Relaxed surfaces of GaPSe2S2 (P222)

Miller indices refer to the conventional cell with roughly a = 5.7 Å, b = 6.0 Å, c = 9.3 Å. A slab's termination, or an adsorbate's site, needn't be the most stable one. Unless it was free, the lattice is the bulk crystal's, which may come from another functional.

A (001) slab (4 Ga, 4 P, 8 S and 8 Se atoms), relaxed in r2SCAN with the first 12 atoms held:
24
Lattice="5.7782 0 0 0 6.0703 0 0 0 31.381" pbc="T T F"
Se 1.64 1.658 11.913
Se 4.139 4.412 11.913
Ga 2.889 0 13.131
P 2.889 3.035 13.131
Se 4.139 1.658 14.35
Se 1.64 4.412 14.35
S 1.604 1.159 17.031
S 4.174 4.912 17.031
Ga 0 0 18.162
P 2.889 0 18.162
S 4.174 1.159 19.292
S 1.604 4.912 19.292
S 1.623 1.155 6.993
S 4.155 4.915 6.993
Ga 0 0 8.104
P 2.889 0 8.139
S 4.188 1.148 9.265
S 1.59 4.922 9.265
Se 1.634 1.672 21.963
Se 4.144 4.399 21.963
Ga 2.889 0 23.158
P 2.889 3.035 23.2
Se 4.086 1.646 24.444
Se 1.692 4.424 24.444

A (012) slab (12 Ga, 12 P, 24 S and 24 Se atoms), relaxed in r2SCAN with the first 30 atoms held:
72
Lattice="11.5564 0 0 0 15.768 0 0 0 25.6794" pbc="T T F"
Se 4.139 5.638 10.843
Se 9.917 5.638 10.843
P 2.889 3.801 10.903
P 8.667 3.801 10.903
Se 4.139 1.963 10.963
Se 9.917 1.963 10.963
S 4.174 13.851 11.23
S 9.952 13.851 11.23
Se 1.64 4.083 12.72
Se 7.418 4.083 12.72
S 1.604 15.635 12.709
S 7.382 15.635 12.709
Ga 2.889 6.138 12.84
Ga 8.667 6.138 12.84
Ga 0 14.022 12.84
P 2.889 14.022 12.84
Ga 5.778 14.022 12.84
P 8.667 14.022 12.84
Se 1.64 8.192 12.96
Se 7.418 8.192 12.96
S 1.604 12.408 12.971
S 7.382 12.408 12.971
S 4.174 14.193 14.449
S 9.952 14.193 14.449
Se 4.139 10.312 14.717
Se 9.917 10.312 14.717
Se 4.139 6.637 14.836
Se 9.917 6.637 14.836
P 2.889 8.475 14.776
P 8.667 8.475 14.776
Se 4.076 0.441 7.224
P 2.463 14.756 7.172
S 10.141 9.703 7.476
S 4.366 9.75 7.478
Se 8.643 15.551 7.492
Se 1.723 3.524 9.025
Se 7.489 3.562 9.046
S 1.809 8.037 8.995
S 7.564 8.041 9.014
Se 1.265 15.247 8.959
Se 6.764 15.3 9.002
Ga 2.784 1.359 9.098
P 8.867 9.64 9.096
Ga 0.202 9.654 9.082
P 3.092 9.651 9.093
Ga 5.986 9.688 9.087
Ga 8.363 1.325 9.222
S 1.814 11.267 9.173
S 7.617 11.278 9.162
S 10.164 9.55 10.708
S 4.383 9.571 10.708
S 4.385 2.725 14.971
S 10.161 2.705 14.971
S 1.839 0.998 16.517
S 7.592 1.008 16.507
Ga 2.585 10.95 16.457
Ga 0.207 2.587 16.593
P 3.088 2.636 16.584
Ga 5.98 2.621 16.598
P 8.87 2.624 16.586
Se 1.711 8.714 16.633
Ga 8.562 10.917 16.582
S 1.786 4.235 16.665
S 7.587 4.238 16.684
Se 7.501 8.751 16.654
Se 0.986 12.743 16.678
Se 7.043 12.796 16.721
S 10.145 2.525 18.202
S 4.363 2.572 18.203
Se 2.864 12.492 18.187
Se 9.854 11.835 18.456
P 8.241 13.287 18.507

A (013) slab (8 Ga, 8 P, 16 S and 16 Se atoms), relaxed in r2SCAN with the first 19 atoms held:
48
Lattice="5.7782 0 0 0 20.8056 0 0 0 26.2114" pbc="T T F"
Se 4.139 7.332 11.237
S 1.604 17.501 11.209
P 2.889 5.537 11.638
Ga 0 15.94 11.638
P 2.889 15.94 11.638
Se 4.139 3.743 12.039
S 1.604 14.379 12.067
Se 1.64 10.234 12.841
S 4.174 20.786 13.024
Ga 2.889 8.194 13.106
S 4.174 16.408 13.188
Se 1.64 6.153 13.37
S 1.604 2.009 14.145
Se 4.139 12.645 14.173
Ga 0 0.448 14.574
P 2.889 0.448 14.574
P 2.889 10.85 14.574
Se 4.139 9.056 14.974
S 1.604 19.692 15.003
Se 1.834 20.253 7.061
S 4.283 10.555 7.223
Ga 2.851 17.964 7.739
Se 4.086 2.022 8.27
S 1.747 12.451 8.521
P 2.976 0.139 8.775
Ga 0.128 10.867 8.793
P 3.014 10.852 8.818
S 1.721 9.267 9.096
Se 4.289 19.312 9.419
Se 1.686 4.94 9.882
S 4.162 15.451 10.094
Ga 2.882 2.848 10.163
S 4.313 11.149 10.402
Se 1.652 0.817 10.472
Se 1.486 15.602 15.21
S 4.345 5.308 15.798
Ga 2.669 13.574 15.872
S 4.161 0.895 16.135
Se 1.622 11.458 16.291
Se 4.228 17.832 17.008
P 2.277 16.309 17.148
S 1.755 7.149 17.169
Ga 0.162 5.535 17.409
P 3.051 5.555 17.393
S 1.784 3.95 17.643
Se 3.125 14.504 18.094
Se 0.334 17.299 18.265
S 4.322 5.802 18.996

A (013) slab (8 Ga, 8 P, 16 S and 16 Se atoms), relaxed in r2SCAN with the first 19 atoms held:
48
Lattice="5.7782 0 0 0 20.8056 0 0 0 26.2114" pbc="T T F"
Se 4.139 7.332 11.237
S 1.604 17.501 11.209
P 2.889 5.537 11.638
Ga 0 15.94 11.638
P 2.889 15.94 11.638
Se 4.139 3.743 12.039
S 1.604 14.379 12.067
Se 1.64 10.234 12.841
S 4.174 20.786 13.024
Ga 2.889 8.194 13.106
S 4.174 16.408 13.188
Se 1.64 6.153 13.37
S 1.604 2.009 14.145
Se 4.139 12.645 14.173
Ga 0 0.448 14.574
P 2.889 0.448 14.574
P 2.889 10.85 14.574
Se 4.139 9.056 14.974
S 1.604 19.692 15.003
Se 1.729 20.224 7.132
S 4.283 10.57 7.206
Ga 2.691 17.918 7.872
Se 4.066 1.99 8.28
S 1.747 12.457 8.515
P 2.935 0.126 8.795
Ga 0.127 10.871 8.78
P 3.014 10.857 8.804
S 1.721 9.269 9.072
Se 4.269 19.298 9.396
Se 1.687 4.936 9.879
S 4.162 15.456 10.09
Ga 2.877 2.846 10.175
S 4.312 11.144 10.39
Se 1.636 0.819 10.5
Se 1.493 15.602 15.218
S 4.332 5.283 15.814
Ga 2.671 13.578 15.881
S 4.161 0.9 16.131
Se 1.623 11.454 16.288
Se 4.216 17.783 17.016
S 1.743 7.135 17.166
P 2.275 16.307 17.168
Ga 0.149 5.524 17.424
P 3.037 5.544 17.407
S 1.77 3.94 17.672
Se 3.109 14.484 18.107
Se 0.346 17.27 18.262
S 4.308 5.805 19.008
